Relaxed point defects in Sr2Sc2O5 (C2/m)

Each is one defect in a periodic cell, named by the atoms that it adds and removes. Nearby atoms may have rearranged, and its site needn't be the most stable one. Unless it was free, the lattice is the bulk crystal's, which may come from another functional.

One interstitial H atom (HO80Sc32Sr32, charge +1), relaxed in r2SCAN:
145
Lattice="-9.0639 -8.2987 -5.4594 9.0639 -8.2987 5.4594 -4.8432 -8.2987 11.1992" pbc="T T T"
O -9.055 -8.299 -5.449
O -6.19 -10.328 -2.995
O -6.19 -6.269 -2.995
Sr -6.301 -12.409 -1.657
Sr -6.308 -8.297 -1.613
Sc -3.793 -10.366 -0.713
Sc -3.792 -6.229 -0.713
Sc -9.513 -12.449 -0.623
O -3.747 -12.445 -0.376
O -3.727 -8.297 -0.36
O -3.746 -4.151 -0.377
O -9.458 -10.365 -0.239
O 0.002 -12.459 0.004
O -5.759 -10.356 0.044
O -5.759 -6.241 0.044
O 0.003 -4.138 0.004
O -5.741 -14.529 0.085
O -2.039 -14.52 0.34
O -2.03 -10.375 0.406
O -2.029 -6.22 0.405
O -7.759 -12.449 0.5
Sc -1.987 -12.449 0.742
Sc -1.987 -4.146 0.741
Sc -1.964 -8.297 0.769
Sc -7.692 -10.395 0.891
Sr 0.543 -14.448 1.652
Sr 0.554 -10.382 1.73
Sr 0.554 -6.217 1.73
Sr 0.542 -2.15 1.654
Sr -5.187 -12.493 1.793
Sr -5.182 -8.298 1.794
O -2.789 -12.467 2.522
O 2.961 -10.393 2.506
O -2.789 -8.297 2.541
O 2.96 -6.206 2.507
O -2.788 -4.129 2.52
O -2.304 -16.598 2.577
O -8.481 -14.526 2.622
O -8.55 -10.385 2.647
H -0.697 -16.597 2.777
O 0.365 -8.3 3.041
O 0.273 -16.597 3.081
O -5.278 -14.589 3.12
O 0.366 -12.46 3.062
O -5.384 -10.389 3.078
O 0.367 -4.139 3.062
Sr 2.762 -12.487 3.802
Sr 2.757 -8.299 3.784
Sr -2.935 -18.694 3.896
Sr -8.706 -16.598 3.95
Sr -2.935 -14.502 3.895
Sr -2.977 -10.382 3.852
Sr -2.977 -6.213 3.852
Sr -8.715 -12.467 3.961
Sc 5.262 -10.388 4.689
Sc 5.262 -6.209 4.691
Sc -0.45 -12.449 4.837
Sc -0.466 -8.3 4.81
Sc -6.191 -18.654 4.862
Sc -11.927 -16.598 4.95
Sc -6.191 -14.539 4.861
Sc -6.209 -10.377 4.854
Sc -0.499 -16.598 5.018
O 5.311 -8.298 5.067
O -0.395 -14.532 5.223
O -6.133 -12.459 5.189
O -0.405 -10.376 5.174
O -6.141 -8.297 5.2
O -0.404 -6.223 5.174
O -6.152 -16.597 5.254
O -11.879 -14.526 5.315
O 3.323 -10.368 5.544
O -2.424 -12.461 5.582
O -2.428 -8.298 5.59
O -2.413 -16.597 5.671
O -8.161 -14.522 5.663
O -8.16 -10.382 5.66
O 7.025 -10.375 5.798
O 1.299 -8.3 5.937
O -4.445 -18.663 6.01
O 1.289 -16.597 6.018
O -4.446 -14.531 6.009
O 1.305 -12.449 5.958
O -4.459 -10.377 6
O -10.178 -16.598 6.079
Sc 7.12 -8.298 6.087
Sc -4.393 -12.452 6.342
Sc 1.36 -10.369 6.289
Sc -4.39 -8.297 6.344
Sc 1.36 -6.231 6.29
Sc -4.405 -16.596 6.391
Sc 1.372 -14.502 6.353
Sc -10.127 -14.536 6.462
Sr 3.871 -8.3 7.186
Sr 3.878 -12.403 7.251
Sr -1.855 -10.366 7.32
Sr -1.855 -6.233 7.319
Sr -1.883 -18.698 7.385
Sr -7.625 -16.598 7.38
Sr -1.882 -14.497 7.387
Sr -7.608 -12.47 7.357
O -5.214 -20.719 8.12
O -5.241 -16.596 8.149
O 0.515 -14.51 8.108
O -5.213 -12.475 8.119
O 0.584 -10.371 8.081
O -5.196 -8.297 8.131
O 3.68 -14.505 8.538
O 3.786 -10.309 8.58
O -2.029 -8.3 8.646
O -2.045 -20.775 8.662
O -7.842 -18.673 8.702
O -2.06 -16.598 8.675
O -7.841 -14.522 8.702
O -2.044 -12.421 8.665
Sr -5.393 -22.794 9.405
Sr 0.338 -16.597 9.416
Sr 0.349 -12.428 9.422
Sr -5.393 -10.4 9.403
Sr -5.413 -18.664 9.469
Sr -5.412 -14.529 9.47
Sc 2.854 -14.516 10.314
Sc -2.866 -20.748 10.432
Sc -2.865 -12.45 10.435
Sc -2.87 -16.599 10.452
O 2.93 -12.434 10.651
O -2.803 -18.678 10.786
O -2.803 -14.519 10.787
O -2.815 -10.372 10.776
O 6.64 -12.435 11.041
O 0.904 -14.514 11.121
O 0.903 -10.373 11.122
O -4.842 -16.598 11.198
O 4.605 -14.516 11.459
O -1.124 -20.757 11.582
O -1.115 -16.599 11.592
O -1.123 -12.44 11.585
Sc 4.671 -12.441 11.804
Sc -1.049 -18.68 11.932
Sc -1.049 -14.519 11.934
Sc -1.063 -10.363 11.923
Sr 1.463 -16.597 12.822
Sr 1.454 -12.427 12.817
O 1.274 -18.68 14.129
O 1.273 -14.515 14.131
